Relaxed structures: monolayer ZrSe2 on TaSe2

The learned potential PET-MAD placed the sheet on the contact. DFT then relaxed the sheet and the contact's outer planes.

The sheet on a slab of the contact (Se108Ta38Zr16), relaxed in r2SCAN+rVV10:
162
Lattice="15.1692 0 0 -7.5846 13.1369 0 0 0 30.36" pbc="T T F"
Se 1.996 0.231 7.083
Se 7.984 0.922 7.083
Se 13.972 1.613 7.083
Se 4.79 2.305 7.083
Se 10.778 2.996 7.083
Se 1.597 3.688 7.083
Se 7.585 4.379 7.083
Se -1.597 5.07 7.083
Se 4.391 5.762 7.083
Se 10.379 6.453 7.083
Se 1.198 7.145 7.083
Se 7.185 7.836 7.083
Se -1.996 8.527 7.083
Se 3.992 9.219 7.083
Se -5.19 9.91 7.083
Se 0.798 10.602 7.083
Se 6.786 11.293 7.083
Se -2.395 11.985 7.083
Se 3.593 12.676 7.083
Ta 3.992 0.461 8.74
Ta 9.98 1.152 8.74
Ta 0.798 1.844 8.74
Ta 6.786 2.535 8.74
Ta 12.774 3.227 8.74
Ta 3.593 3.918 8.74
Ta 9.581 4.609 8.74
Ta 0.399 5.301 8.74
Ta 6.387 5.992 8.74
Ta -2.794 6.684 8.74
Ta 3.193 7.375 8.74
Ta 9.181 8.066 8.74
Ta 0 8.758 8.74
Ta 5.988 9.449 8.74
Ta -3.194 10.141 8.74
Ta 2.794 10.832 8.74
Ta -6.387 11.524 8.74
Ta -0.399 12.215 8.74
Ta 5.589 12.906 8.74
Se 1.996 0.231 10.387
Se 7.984 0.922 10.387
Se 13.972 1.613 10.387
Se 4.79 2.305 10.387
Se 10.778 2.996 10.387
Se 1.597 3.688 10.387
Se 7.585 4.379 10.387
Se -1.597 5.07 10.387
Se 4.391 5.762 10.387
Se 10.379 6.453 10.387
Se 1.198 7.145 10.387
Se 7.185 7.836 10.387
Se -1.996 8.527 10.387
Se 3.992 9.219 10.387
Se -5.19 9.91 10.387
Se 0.798 10.602 10.387
Se 6.786 11.293 10.387
Se -2.395 11.985 10.387
Se 3.593 12.676 10.387
Se -0.407 3.462 13.438
Se 7.987 9.674 13.44
Se 1.585 12.434 13.44
Se 0.019 0.004 13.521
Se 5.97 0.671 13.479
Se 11.949 1.395 13.523
Se 2.792 2.045 13.492
Se 8.797 2.778 13.49
Se 11.567 4.806 13.476
Se 2.381 5.546 13.479
Se 8.398 6.216 13.479
Se -0.787 6.928 13.52
Se 5.16 7.611 13.49
Se -3.992 8.271 13.521
Se 2.018 8.994 13.474
Se -1.226 10.374 13.519
Se 4.781 11.036 13.525
Se -4.42 11.769 13.474
Se 5.583 4.145 13.556
Ta 4.005 0.43 15.144
Ta 9.882 1.078 15.143
Ta 0.772 1.952 15.143
Ta 6.84 2.439 15.139
Ta 12.834 3.251 15.143
Ta 3.479 3.909 15.139
Ta 9.586 4.634 15.145
Ta 0.401 5.218 15.146
Ta 6.432 6.087 15.139
Ta -2.783 6.603 15.138
Ta 3.157 7.367 15.144
Ta 9.101 8.093 15.146
Ta 0.053 8.808 15.137
Ta 6.089 9.401 15.143
Ta -3.272 10.163 15.138
Ta 2.73 10.865 15.143
Ta -6.397 11.453 15.142
Ta -0.343 12.257 15.146
Ta 5.587 12.907 15.134
Se 5.583 4.144 16.703
Se 4.776 11.041 16.749
Se 5.965 0.674 16.814
Se 11.956 1.396 16.752
Se 2.79 2.049 16.799
Se 8.793 2.773 16.801
Se 11.566 4.81 16.819
Se 2.385 5.548 16.814
Se 8.398 6.211 16.815
Se -0.794 6.929 16.755
Se 5.165 7.61 16.802
Se -3.988 8.277 16.755
Se 2.015 8.991 16.82
Se -1.223 10.367 16.757
Se -4.417 11.767 16.82
Se -7.569 13.134 16.753
Se -0.406 3.458 16.86
Se 7.982 9.675 16.858
Se 1.587 12.437 16.858
Se 3.678 0.843 20.165
Se 7.474 0.847 20.171
Se 11.25 0.843 20.179
Se -0.12 0.861 20.18
Se -2.013 4.135 20.172
Se 1.771 4.129 20.17
Se 5.57 4.134 20.179
Se 9.366 4.142 20.166
Se -3.91 7.411 20.182
Se -0.113 7.423 20.182
Se 3.666 7.418 20.165
Se 7.464 7.427 20.17
Se -5.807 10.701 20.173
Se -2.022 10.705 20.182
Se 1.775 10.704 20.173
Se 5.58 10.699 20.179
Zr 3.673 3.038 21.732
Zr 7.467 3.04 21.732
Zr 11.257 3.04 21.734
Zr -2.015 6.323 21.742
Zr 1.778 6.323 21.742
Zr 5.569 6.325 21.732
Zr 9.362 6.324 21.742
Zr -3.912 9.608 21.742
Zr -0.118 9.608 21.743
Zr 3.674 9.607 21.734
Zr -5.806 12.893 21.734
Zr -2.015 12.893 21.742
Zr 5.57 12.892 21.735
Zr -0.12 3.04 21.753
Zr 7.466 9.609 21.753
Zr 1.778 12.891 21.753
Se 1.785 1.944 23.306
Se 5.571 1.944 23.3
Se 13.149 1.944 23.306
Se 9.359 1.951 23.306
Se -0.118 5.23 23.311
Se 3.673 5.228 23.3
Se 7.465 5.23 23.3
Se 11.258 5.225 23.307
Se -2.015 8.513 23.307
Se 1.782 8.515 23.306
Se 5.565 8.507 23.305
Se 9.362 8.513 23.311
Se -3.914 11.8 23.306
Se -0.12 11.797 23.311
Se 3.677 11.793 23.306
Se 7.468 11.803 23.306
